Relaxed structures from a DFT study of a Si dangling bond (backed by three Si) near the interface of HfO2/SiO2 on Si(001)

They can include metastable forms and reference structures, such as a clean host or a free molecule. Learned potentials proposed many of the starting structures, and made any amorphous part.

A reaction's end (H5Hf33O131Si122, net moment 1 μB), relaxed in r2SCAN:
291
Lattice="10.8885 0 0 0 10.8885 0 1.0762 -0.3654 37.9438" pbc="T T T"
O 3.046 8.331 0.017
O 2.864 2.721 0.101
O 8.338 8.087 0.158
Si 4.034 3.849 0.259
Si 9.486 9.237 0.251
Si 1.604 1.736 0.417
Si 2.061 7.071 0.352
Si 9.678 4.108 0.494
Si 7.186 6.994 0.502
Si 4.141 9.456 0.463
Si 7.261 1.518 0.576
Si 0.267 8.13 1.526
Si 2.828 0.084 1.644
Si 5.633 2.753 1.641
Si 3.047 5.462 1.699
Si 8.485 10.846 1.708
Si 8.306 5.43 1.809
Si 5.649 8.222 1.762
Si 0.144 2.797 1.855
Si 4.25 1.398 3.018
Si 9.788 6.822 3.014
Si 1.533 9.531 2.99
Si 9.762 1.324 3.134
Si 6.953 4.064 3.108
Si 1.602 4.163 3.087
Si 4.357 6.802 3.116
Si 7.06 9.55 3.088
Si 5.64 0.034 4.386
Si 8.355 2.704 4.429
Si 2.937 2.756 4.422
Si 0.226 5.494 4.433
Si 2.921 8.188 4.378
Si 8.425 8.167 4.414
Si 0.245 -0.028 4.454
Si 5.673 5.449 4.497
Si 1.594 1.373 5.788
Si 6.99 1.369 5.784
Si 4.279 4.098 5.811
Si 9.742 4.091 5.766
Si 7.066 6.815 5.805
Si 1.577 6.851 5.78
Si 4.293 9.542 5.758
Si 9.752 9.527 5.801
Si 8.369 0.008 7.122
Si 0.212 2.729 7.136
Si 5.652 2.737 7.145
Si 2.924 5.483 7.136
Si 5.668 8.184 7.131
Si 2.952 0.017 7.152
Si 8.402 5.44 7.167
Si 0.219 8.173 7.161
Si 4.318 1.382 8.517
Si 9.719 1.369 8.489
Si 1.571 4.119 8.487
Si 7.012 4.081 8.51
Si 4.301 6.816 8.5
Si 9.753 6.814 8.53
Si 1.581 9.532 8.506
Si 7.034 9.545 8.5
Si 11.064 -0.018 9.835
Si 2.961 2.786 9.836
Si 5.697 0.025 9.865
Si 8.353 2.709 9.868
Si 5.656 5.449 9.867
Si 11.106 5.448 9.881
Si 2.959 8.185 9.866
Si 8.374 8.178 9.877
Si 1.57 1.384 11.079
Si 9.692 4.091 11.201
Si 1.59 6.822 11.223
Si 6.997 6.82 11.229
Si 4.36 9.542 11.205
Si 7.028 1.357 11.294
Si 4.323 4.106 11.276
Si 9.711 9.538 11.271
Si 2.973 0.09 12.411
Si 11.068 2.66 12.438
Si 2.97 5.515 12.61
Si 8.347 5.465 12.583
Si 5.686 8.186 12.638
Si 11.115 8.175 12.586
Si 8.333 -0.039 12.703
Si 5.68 2.729 12.665
Si 1.534 4.043 13.72
Si 1.673 9.61 13.755
Si 4.284 1.314 13.945
Si 9.79 1.327 13.932
Si 9.739 6.818 13.944
Si 7.018 4.122 14.035
Si 4.258 6.921 14.053
Si 7.005 9.484 14.167
Si 2.626 2.518 15.076
Si 10.944 5.184 15.084
Si 0.561 0.186 15.173
Si 8.733 2.97 15.194
Si 3.281 8.773 15.231
Si 5.852 5.767 15.317
Si 5.097 10.401 15.255
Si 8.242 7.848 15.47
O 1.57 1.392 15.625
O 9.85 4.084 15.691
O 7.062 6.764 15.779
H 0.847 5.809 16.166
O 3.054 3.34 16.412
O 8.178 2.189 16.521
O 11.197 10.246 16.573
H 5.371 -0.056 16.656
O 5.104 5.413 16.723
O 2.488 8.648 16.697
O 8.909 8.107 16.958
Si 1.282 9.36 17.544
O 6.469 3.555 17.891
Si 7.853 2.723 18.013
Si 2.586 3.388 17.96
O 10.024 5.918 17.988
O 1.061 3.981 18.083
Si 5.306 4.654 18.126
Si 9.783 7.508 18.198
O 11.222 8.246 18.237
O 9.216 3.477 18.511
O 2.678 1.902 18.567
O 3.82 4.218 18.644
Si 10.494 4.501 18.647
O 1.963 10.263 18.702
O 7.438 1.509 18.972
O 5.942 5.58 19.295
Si 2.066 0.768 19.524
O 8.998 7.743 19.629
O 0.565 1.29 19.888
O 6.664 10.076 19.982
O 10.719 4.758 20.218
Si 7.529 0.551 20.254
O 9.126 0.265 20.435
Si 6.38 5.194 20.808
O 2.93 0.592 20.874
Si 10.387 1.043 21.051
O 7.824 4.538 21.082
Si 9.191 7.998 21.223
Hf 5.993 8.806 21.31
O 5.277 4.16 21.437
O 6.375 6.667 21.51
O 7.075 1.216 21.646
O 10.36 8.962 21.584
O 3.247 5.764 21.66
Hf 9.713 4.474 21.825
O 10.026 2.426 21.896
O 4.14 8.238 21.881
O 9.317 6.589 22.079
O 1.542 7.702 22.148
O 7.851 8.577 22.053
O 2.841 3.15 22.167
Si 3.881 4.371 22.19
O 11.042 0.289 22.332
Si 3.006 7.191 22.367
O 5.385 10.285 22.572
Hf 3.141 1.042 22.786
O 11.286 4.822 23.143
Hf 0.686 9.241 23.12
Hf 7.576 6.643 23.33
O 2.577 9.962 23.285
Hf 6.57 0.857 23.531
O 4.896 1.967 23.578
O 1.583 1.82 23.734
O 3.833 4.607 23.848
O 6.463 5.016 23.816
O 8.853 4.872 23.948
Hf 10.428 1.547 23.952
O 8.401 1.989 24.002
O 3.339 7.213 24.043
O 5.873 7.623 24.037
Hf 4.431 9.2 24.12
Hf 1.838 3.834 24.171
Hf 10.424 6.038 24.73
O 11.455 7.834 24.656
O 10.626 10.608 24.727
O 8.724 7.458 24.785
O 6.214 10.153 24.885
O 3.709 0.344 25.05
Hf 7.497 3.613 25.006
Hf 5.032 5.931 24.979
O 10.989 3.081 25.255
O 6.573 1.677 25.541
O 1.372 5.486 25.464
Hf 4.533 2.207 25.715
O 2.708 3.017 25.897
O 5.581 4.018 25.925
Hf 2.148 7.322 26.006
O 3.707 8.779 26.025
O 6.693 6.279 26.319
O 3.751 6.028 26.503
O 8.597 9.773 26.518
O 9.785 6 26.606
Hf 6.815 -0.237 26.747
O 1.445 0.782 26.841
Hf 8.293 7.589 26.778
Hf 10.515 10.427 26.782
O 7.988 3.76 26.9
O 1.27 9.124 26.863
Hf 3.011 10.481 26.895
O 9.913 1.458 27.026
Hf 0.927 2.72 27.152
O 4.678 0.898 27.345
O 6.485 8.823 27.541
Hf 6.5 4.918 27.882
O 9.963 7.943 28.023
O 1.935 6.906 28.066
O 7.254 1.14 28.183
O 10.376 3.918 28.206
O 2.226 3.79 28.316
Hf 8.865 2.496 28.374
O 4.894 3.675 28.444
Hf 3.368 5.468 28.486
O 8.016 6.167 28.543
Hf 9.947 5.857 28.748
O 5.211 6.393 28.838
O 2.757 9.731 28.856
O 10.608 10.335 28.865
Hf 0.824 8.515 28.972
Hf 5.584 1.883 29.196
O 0.902 1.871 29.341
O 7.287 3.474 29.397
Hf 5.753 8.331 29.365
O 5.399 10.502 29.648
O 3.709 1.521 29.884
O 11.06 6.936 30.113
Hf 2.328 2.974 30.204
O 9.259 1.877 30.267
O 7.365 8.171 30.345
O 2.882 5.111 30.372
Hf 3.593 10.384 30.504
Hf 10.882 0.49 30.578
O 9.525 4.654 30.773
O 4.393 8.484 30.857
O 0.907 9.367 30.878
O 5.833 2.507 31.23
Hf 7.909 3.252 31.385
O 1.922 0.876 31.596
O 1.036 3.685 31.677
Si 7.702 8.408 31.907
Si 10.557 4.495 32
O 3.488 3.391 32.059
O 7.06 4.934 32.071
Hf 11.16 7.864 32.129
O 2.391 7.211 32.217
O 9.168 7.872 32.19
O 7.441 9.966 32.225
O 9.867 0.089 32.273
Si 4.814 2.606 32.505
Hf 2.498 5.19 32.452
O 7.797 1.713 32.616
O 11.223 5.816 32.641
O 3.192 9.851 32.66
O 6.506 7.6 32.751
Si 8.379 0.241 32.883
O 4.238 1.125 32.875
O 4.725 5.962 32.937
Hf 4.057 7.966 32.9
Si 2.725 0.483 32.983
O 9.741 3.6 33.119
Si 6.373 5.947 33.091
O 5.416 3.322 33.839
O 11.229 8.656 33.946
O 1.906 0.778 34.309
O 2.473 5.24 34.411
O 8.188 0.012 34.494
O 7.19 5.827 34.502
Si 9.936 3.381 34.776
O 3.4 7.712 34.757
O 11.463 2.849 35.122
O 9.296 7.395 35.248
O 8.747 2.42 35.269
O 3.449 2.55 35.32
Si 5.078 2.792 35.361
O 9.589 4.836 35.396
Si 2.519 6.506 35.412
Si 10.782 8.085 35.376
Si 7.734 1.167 35.528
O 6.135 1.538 35.483
Si 1.931 1.939 35.459
Si 8.461 6.029 35.504
O 11.864 6.931 35.78
O 5.445 3.79 36.599
O 10.828 9.189 36.596
O 3.096 6.004 36.829
O 1.865 1.232 36.915
H 11.518 5.295 36.944
O 8.011 0.609 37.012
O 7.809 6.018 36.99
H 5.858 9.65 37.187
H 9.968 2.869 37.518
O 11.835 4.663 37.605

A reaction's end (H5Hf33O131Si122, net moment 1 μB), relaxed in r2SCAN:
291
Lattice="10.8885 0 0 0 10.8885 0 1.0762 -0.3654 37.9438" pbc="T T T"
O 2.833 2.744 0.119
O 8.34 8.083 0.165
Si 4.034 3.846 0.281
Si 9.467 9.255 0.257
Si 1.596 1.719 0.417
Si 2.052 7.092 0.378
Si 4.138 9.418 0.424
Si 7.202 6.967 0.494
Si 7.512 1.788 0.576
Si 9.162 3.56 0.588
Si 0.254 8.144 1.531
Si 2.832 0.053 1.618
Si 5.664 2.765 1.641
Si 8.478 -0.003 1.699
Si 3.037 5.465 1.708
Si 5.643 8.198 1.742
Si 0.083 2.76 1.82
Si 8.291 5.353 1.781
Si 4.267 1.38 2.977
Si 1.549 4.152 3.044
Si 9.777 6.776 2.97
Si 1.529 9.529 2.994
Si 7.042 9.565 3.049
Si 6.91 4.091 3.145
Si 4.344 6.806 3.123
Si 9.773 1.291 3.166
Si 5.63 0.024 4.377
Si 2.918 2.74 4.365
Si 8.341 2.7 4.416
Si 0.208 5.483 4.423
Si 2.909 8.188 4.379
Si 8.408 8.152 4.359
Si 5.636 5.462 4.527
Si 0.249 10.837 4.478
Si 1.598 1.37 5.777
Si 6.982 1.362 5.773
Si 4.241 4.08 5.796
Si 9.726 4.082 5.758
Si 1.562 6.839 5.77
Si 7.055 6.828 5.795
Si 4.284 9.539 5.756
Si 9.734 9.493 5.784
Si 2.946 0.016 7.149
Si 8.358 -0.009 7.104
Si 0.206 2.724 7.122
Si 5.631 2.727 7.128
Si 2.902 5.469 7.129
Si 5.66 8.185 7.129
Si 8.39 5.441 7.153
Si 0.202 8.155 7.154
Si 4.31 1.377 8.516
Si 9.711 1.356 8.469
Si 1.554 4.111 8.486
Si 6.994 4.078 8.491
Si 4.29 6.806 8.486
Si 9.74 6.802 8.528
Si 1.567 9.525 8.491
Si 7.024 9.542 8.498
Si 11.053 -0.025 9.824
Si 8.342 2.702 9.847
Si 2.95 2.781 9.831
Si 5.689 0.021 9.863
Si 5.645 5.442 9.857
Si 11.092 5.439 9.881
Si 2.947 8.177 9.852
Si 8.364 8.172 9.873
Si 1.558 1.376 11.071
Si 9.678 4.08 11.193
Si 1.58 6.817 11.215
Si 6.985 6.813 11.221
Si 4.349 9.533 11.196
Si 7.022 1.355 11.285
Si 4.313 4.101 11.269
Si 9.702 9.533 11.264
Si 2.963 0.083 12.403
Si 11.057 2.652 12.431
Si 2.961 5.512 12.604
Si 8.335 5.458 12.576
Si 5.676 8.179 12.631
Si 11.106 8.171 12.579
Si 8.326 -0.042 12.696
Si 5.673 2.725 12.658
Si 1.525 4.037 13.711
Si 1.664 9.605 13.751
Si 4.275 1.309 13.935
Si 9.782 1.322 13.929
Si 9.729 6.812 13.935
Si 7.009 4.118 14.031
Si 4.249 6.916 14.049
Si 6.998 9.48 14.158
Si 2.62 2.515 15.069
Si 10.935 5.18 15.076
Si 0.555 0.183 15.17
Si 8.726 2.967 15.189
Si 3.275 8.77 15.226
Si 5.09 10.398 15.246
Si 5.846 5.764 15.314
Si 8.236 7.844 15.464
O 1.564 1.39 15.621
O 9.842 4.081 15.686
O 7.056 6.762 15.775
H 0.839 5.806 16.158
O 3.051 3.337 16.406
O 8.173 2.189 16.519
H 5.364 -0.058 16.647
O 11.194 10.247 16.573
O 5.105 5.409 16.724
O 2.485 8.649 16.695
O 8.905 8.102 16.954
Si 1.28 9.361 17.542
O 6.468 3.553 17.9
Si 7.854 2.722 18.012
Si 2.585 3.387 17.954
O 10.023 5.917 17.989
O 1.061 3.98 18.079
Si 5.305 4.653 18.126
Si 9.781 7.508 18.194
O 11.22 8.247 18.235
O 9.217 3.477 18.51
O 2.676 1.901 18.563
O 3.818 4.215 18.641
Si 10.495 4.501 18.644
O 1.96 10.262 18.703
O 7.446 1.506 18.971
O 5.939 5.58 19.297
Si 2.066 0.768 19.522
O 9 7.746 19.63
O 0.565 1.292 19.89
O 6.667 10.079 19.986
O 10.721 4.756 20.216
Si 7.532 0.554 20.257
O 9.128 0.266 20.444
Si 6.383 5.195 20.808
O 2.931 0.596 20.873
Si 10.391 1.045 21.055
O 7.828 4.542 21.085
Si 9.196 8 21.223
Hf 5.997 8.808 21.312
O 5.282 4.162 21.442
O 6.378 6.669 21.513
O 7.076 1.222 21.648
O 10.364 8.964 21.587
O 3.253 5.768 21.667
Hf 9.718 4.477 21.824
O 10.031 2.429 21.901
O 4.145 8.242 21.89
O 9.322 6.591 22.08
O 7.855 8.578 22.054
O 2.845 3.155 22.171
Si 3.887 4.374 22.195
O 1.547 7.705 22.154
O 11.047 0.293 22.335
Si 3.011 7.194 22.373
O 5.392 10.287 22.576
Hf 3.144 1.045 22.784
O 11.29 4.826 23.147
Hf 0.691 9.245 23.123
Hf 7.581 6.645 23.331
O 2.582 9.967 23.288
Hf 6.576 0.861 23.533
O 4.899 1.968 23.58
O 1.589 1.824 23.738
O 6.468 5.018 23.823
O 3.839 4.609 23.854
Hf 10.434 1.552 23.955
O 8.407 1.993 24.007
O 8.858 4.876 23.952
O 3.344 7.216 24.049
O 5.878 7.625 24.041
Hf 4.437 9.203 24.123
Hf 1.843 3.839 24.174
Hf 10.428 6.043 24.732
O 11.46 7.84 24.661
O 10.633 10.614 24.732
O 8.728 7.463 24.787
O 6.219 10.158 24.89
Hf 7.503 3.618 25.012
Hf 5.038 5.934 24.986
O 3.714 0.347 25.056
O 10.996 3.085 25.259
O 6.578 1.683 25.544
O 1.377 5.491 25.468
Hf 4.538 2.212 25.715
O 2.714 3.023 25.903
O 5.586 4.022 25.934
Hf 2.154 7.328 26.009
O 3.713 8.783 26.028
O 6.697 6.285 26.326
O 3.758 6.033 26.511
O 8.604 9.78 26.52
O 9.788 6.007 26.609
Hf 6.821 -0.23 26.75
Hf 8.299 7.596 26.78
Hf 10.522 10.433 26.786
O 1.453 0.788 26.851
O 7.994 3.769 26.906
O 1.278 9.131 26.867
Hf 3.019 10.486 26.899
O 9.922 1.464 27.031
Hf 0.937 2.727 27.157
O 4.686 0.907 27.35
O 6.493 8.831 27.551
Hf 6.507 4.927 27.892
O 9.971 7.953 28.022
O 1.941 6.914 28.07
O 7.262 1.146 28.187
O 10.385 3.926 28.205
O 2.235 3.803 28.323
Hf 8.873 2.505 28.374
O 4.9 3.688 28.46
Hf 3.378 5.482 28.495
O 8.022 6.18 28.551
Hf 9.954 5.866 28.751
O 5.222 6.405 28.848
O 2.77 9.732 28.862
O 10.616 10.344 28.871
Hf 0.832 8.523 28.974
Hf 5.593 1.892 29.201
O 0.916 1.881 29.349
O 7.295 3.479 29.401
Hf 5.769 8.344 29.379
O 5.407 10.503 29.656
O 3.72 1.523 29.891
O 11.068 6.947 30.115
Hf 2.347 2.982 30.204
O 9.272 1.888 30.269
O 2.894 5.128 30.383
O 7.382 8.219 30.363
Hf 3.6 10.383 30.511
Hf 10.892 0.5 30.582
O 9.54 4.669 30.758
O 4.406 8.487 30.877
O 0.92 9.373 30.881
O 5.847 2.505 31.238
Hf 7.925 3.251 31.388
O 1.937 0.872 31.596
O 1.054 3.696 31.673
Si 7.715 8.416 31.932
Si 10.577 4.515 31.979
O 3.505 3.396 32.066
O 7.064 4.934 32.059
Hf 11.169 7.879 32.134
O 9.176 7.856 32.196
O 9.878 0.103 32.278
O 2.403 7.224 32.257
O 7.461 9.962 32.308
Si 4.828 2.605 32.513
Hf 2.519 5.197 32.46
O 7.81 1.718 32.623
O 11.242 5.828 32.633
O 3.203 9.848 32.68
O 6.507 7.597 32.75
Si 8.405 0.257 32.924
O 4.247 1.125 32.881
O 4.729 5.957 32.94
Hf 4.076 7.972 32.924
Si 2.735 0.483 32.985
O 9.759 3.618 33.096
Si 6.38 5.943 33.083
O 5.429 3.315 33.852
O 11.2 8.733 33.925
O 1.901 0.779 34.3
O 2.466 5.237 34.429
O 8.248 0.073 34.546
O 7.21 5.825 34.486
Si 9.961 3.421 34.751
O 3.454 7.678 34.802
O 11.478 2.863 35.117
O 8.732 2.524 35.238
O 9.283 7.446 35.23
O 3.459 2.543 35.322
Si 5.091 2.79 35.378
O 9.653 4.902 35.35
Si 2.495 6.515 35.415
Si 10.765 8.151 35.356
O 6.166 1.552 35.52
Si 1.939 1.93 35.453
Si 8.479 6.062 35.48
Si 7.783 1.238 35.568
O 11.857 7 35.712
O 5.426 3.799 36.614
O 10.806 9.222 36.6
H 11.037 5.146 36.729
O 1.876 1.216 36.901
O 2.928 5.936 36.885
O 7.837 6.015 36.966
O 8.143 0.788 37.062
H 5.871 9.638 37.168
H 1.551 4.831 37.292
O 11.488 4.743 37.489
O 4.138 7.919 37.859

A reaction's end (H5Hf33O131Si122, net moment 1 μB), relaxed in r2SCAN:
291
Lattice="10.8885 0 0 0 10.8885 0 1.0762 -0.3654 37.9438" pbc="T T T"
O 2.841 2.737 0.111
O 8.311 8.111 0.171
Si 9.471 9.245 0.245
Si 4.029 3.849 0.269
Si 1.602 1.722 0.423
Si 2.032 7.072 0.362
Si 4.124 9.427 0.443
Si 9.674 4.137 0.53
Si 7.187 6.987 0.495
Si 7.276 1.538 0.579
Si 0.249 8.136 1.527
Si 2.823 0.061 1.636
Si 5.625 2.748 1.646
Si 3.033 5.463 1.705
Si 8.477 10.848 1.715
Si 8.275 5.423 1.833
Si 5.636 8.207 1.753
Si 0.136 2.783 1.855
Si 4.24 1.384 3.013
Si 9.774 6.82 3.015
Si 1.512 9.532 2.993
Si 9.749 1.323 3.143
Si 6.925 4.061 3.127
Si 1.589 4.155 3.088
Si 4.34 6.804 3.12
Si 7.041 9.546 3.081
Si 5.628 0.027 4.387
Si 2.927 2.748 4.419
Si 8.341 2.703 4.436
Si 0.213 5.491 4.433
Si 2.904 8.19 4.38
Si 8.41 8.167 4.412
Si 0.232 -0.027 4.462
Si 5.65 5.451 4.508
Si 1.584 1.372 5.792
Si 6.978 1.364 5.787
Si 4.263 4.091 5.816
Si 9.73 4.091 5.769
Si 1.564 6.847 5.782
Si 7.052 6.816 5.807
Si 4.279 9.54 5.761
Si 9.737 9.523 5.803
Si 8.358 0.005 7.125
Si 5.64 2.733 7.147
Si 11.089 2.729 7.139
Si 2.909 5.479 7.138
Si 5.656 8.182 7.134
Si 2.941 0.016 7.156
Si 8.39 5.441 7.169
Si 0.206 8.169 7.162
Si 4.307 1.38 8.521
Si 9.708 1.367 8.49
Si 1.558 4.117 8.492
Si 7.001 4.079 8.511
Si 4.29 6.812 8.501
Si 9.741 6.812 8.533
Si 1.569 9.529 8.507
Si 7.022 9.543 8.503
Si 11.053 -0.019 9.836
Si 2.95 2.785 9.839
Si 5.687 0.024 9.868
Si 8.343 2.708 9.87
Si 5.646 5.447 9.868
Si 11.094 5.447 9.885
Si 2.948 8.182 9.867
Si 8.364 8.177 9.881
Si 1.56 1.382 11.08
Si 9.682 4.089 11.204
Si 1.58 6.822 11.225
Si 6.986 6.818 11.231
Si 4.35 9.539 11.207
Si 7.019 1.356 11.296
Si 4.313 4.104 11.278
Si 9.701 9.537 11.273
Si 2.964 0.089 12.412
Si 11.059 2.659 12.44
Si 2.961 5.515 12.612
Si 8.337 5.464 12.586
Si 5.677 8.185 12.64
Si 11.106 8.175 12.588
Si 8.325 -0.04 12.706
Si 5.672 2.728 12.667
Si 1.526 4.042 13.72
Si 1.665 9.609 13.758
Si 4.276 1.312 13.945
Si 9.783 1.326 13.934
Si 9.73 6.817 13.945
Si 7.009 4.121 14.039
Si 4.25 6.92 14.055
Si 6.998 9.483 14.168
Si 2.619 2.518 15.077
Si 10.937 5.183 15.084
Si 0.554 0.186 15.177
Si 8.727 2.969 15.196
Si 3.274 8.773 15.233
Si 5.845 5.767 15.319
Si 5.089 10.4 15.255
Si 8.236 7.847 15.471
O 1.563 1.393 15.627
O 9.843 4.084 15.691
O 7.056 6.764 15.78
H 0.841 5.809 16.166
O 3.053 3.34 16.412
O 8.176 2.187 16.523
O 11.193 10.248 16.577
H 5.363 -0.056 16.657
O 5.098 5.416 16.726
O 2.483 8.648 16.699
O 8.905 8.105 16.959
Si 1.278 9.361 17.547
O 6.471 3.562 17.888
Si 7.853 2.725 18.014
Si 2.586 3.388 17.96
O 10.022 5.917 17.988
O 1.061 3.981 18.082
Si 5.305 4.656 18.127
Si 9.78 7.508 18.198
O 11.219 8.247 18.238
O 9.217 3.477 18.512
O 2.679 1.901 18.564
O 3.82 4.216 18.646
Si 10.495 4.502 18.647
O 1.961 10.263 18.705
O 7.433 1.515 18.975
O 5.941 5.582 19.296
Si 2.068 0.769 19.525
O 8.995 7.743 19.63
O 0.568 1.295 19.89
O 6.668 10.079 19.981
O 10.722 4.76 20.218
Si 7.532 0.554 20.254
O 9.13 0.27 20.43
Si 6.384 5.197 20.808
O 2.934 0.594 20.874
Si 10.389 1.046 21.051
O 7.828 4.541 21.081
Si 9.194 8 21.223
Hf 5.997 8.809 21.311
O 5.282 4.163 21.438
O 6.381 6.67 21.51
O 7.081 1.217 21.648
O 10.365 8.964 21.579
O 3.252 5.766 21.66
Hf 9.716 4.476 21.825
O 10.029 2.429 21.896
O 4.145 8.241 21.88
O 9.321 6.592 22.08
O 1.547 7.705 22.145
O 7.855 8.581 22.054
O 2.846 3.153 22.167
Si 3.886 4.374 22.191
O 11.041 0.291 22.332
Si 3.01 7.194 22.366
O 5.388 10.289 22.571
Hf 3.146 1.044 22.786
O 11.29 4.824 23.143
Hf 0.689 9.243 23.118
Hf 7.581 6.647 23.331
O 2.58 9.964 23.284
Hf 6.575 0.86 23.532
O 4.901 1.971 23.578
O 1.587 1.822 23.733
O 3.837 4.61 23.849
O 6.468 5.018 23.816
O 8.858 4.875 23.949
Hf 10.432 1.549 23.953
O 8.406 1.992 24.003
O 3.343 7.216 24.041
O 5.878 7.626 24.037
Hf 4.435 9.203 24.119
Hf 1.843 3.837 24.17
Hf 10.429 6.041 24.73
O 11.46 7.836 24.653
O 10.631 10.611 24.727
O 8.729 7.461 24.786
O 6.22 10.156 24.883
O 3.715 0.347 25.047
Hf 7.502 3.616 25.006
Hf 5.037 5.934 24.98
O 10.996 3.084 25.255
O 6.578 1.68 25.542
O 1.378 5.489 25.463
Hf 4.539 2.211 25.715
O 2.713 3.02 25.897
O 5.586 4.021 25.926
Hf 2.153 7.326 26.003
O 3.713 8.782 26.023
O 6.7 6.28 26.319
O 3.757 6.032 26.502
O 8.603 9.776 26.519
O 9.792 6.003 26.607
Hf 6.821 -0.233 26.745
O 1.451 0.786 26.841
Hf 8.299 7.591 26.779
Hf 10.521 10.43 26.782
O 7.994 3.763 26.899
O 1.275 9.127 26.859
Hf 3.016 10.485 26.892
O 9.92 1.462 27.025
Hf 0.934 2.724 27.153
O 4.683 0.901 27.344
O 6.488 8.826 27.536
Hf 6.507 4.92 27.884
O 9.969 7.947 28.022
O 1.942 6.912 28.063
O 7.26 1.142 28.183
O 10.383 3.921 28.205
O 2.234 3.799 28.316
Hf 8.871 2.499 28.371
O 4.901 3.678 28.448
Hf 3.375 5.477 28.485
O 8.023 6.169 28.544
Hf 9.955 5.86 28.75
O 5.22 6.397 28.835
O 2.765 9.732 28.851
O 10.616 10.339 28.865
Hf 0.831 8.517 28.97
Hf 5.592 1.886 29.198
O 0.916 1.877 29.343
O 7.296 3.477 29.398
Hf 5.758 8.336 29.36
O 5.404 10.503 29.647
O 3.718 1.523 29.887
O 11.071 6.94 30.11
Hf 2.343 2.983 30.201
O 9.269 1.88 30.263
O 7.373 8.186 30.335
O 2.892 5.127 30.372
Hf 3.596 10.382 30.501
Hf 10.893 0.495 30.576
O 9.54 4.655 30.775
O 4.396 8.482 30.852
O 0.922 9.369 30.876
O 5.846 2.507 31.233
Hf 7.925 3.251 31.384
O 1.936 0.873 31.596
O 1.056 3.694 31.674
Si 7.712 8.41 31.898
Si 10.575 4.499 31.999
O 3.504 3.399 32.055
O 7.079 4.931 32.075
Hf 11.168 7.874 32.132
O 9.174 7.859 32.172
O 7.455 9.966 32.23
O 9.876 0.098 32.266
O 2.402 7.226 32.251
Si 4.825 2.612 32.506
Hf 2.516 5.201 32.453
O 7.808 1.716 32.621
O 11.237 5.822 32.64
O 6.511 7.602 32.736
O 3.215 9.853 32.665
Si 8.392 0.244 32.885
O 4.247 1.135 32.886
O 4.738 5.958 32.918
Hf 4.088 7.97 32.903
Si 2.739 0.483 32.981
O 9.774 3.584 33.114
Si 6.386 5.948 33.087
O 5.424 3.33 33.843
O 11.18 8.736 33.915
O 1.909 0.772 34.303
O 2.493 5.249 34.416
O 8.204 0.014 34.497
O 7.197 5.848 34.499
Si 9.961 3.391 34.775
O 3.496 7.693 34.781
O 11.498 2.873 35.142
O 9.308 7.412 35.24
O 8.787 2.414 35.273
O 3.463 2.54 35.326
Si 5.093 2.793 35.364
O 9.593 4.846 35.358
Si 2.532 6.531 35.4
Si 10.779 8.137 35.352
Si 7.76 1.173 35.53
O 6.16 1.551 35.484
Si 1.946 1.924 35.455
Si 8.482 6.041 35.493
O 1.026 7.042 35.701
O 5.439 3.791 36.608
O 10.802 9.219 36.595
O 3.003 5.954 36.849
O 1.872 1.224 36.914
O 8.027 0.619 37.018
O 7.828 6.014 36.98
H 1.483 4.815 37.172
H 5.844 9.636 37.176
H 10.064 2.935 37.451
O 11.644 4.968 37.785
O 4.117 7.929 37.912
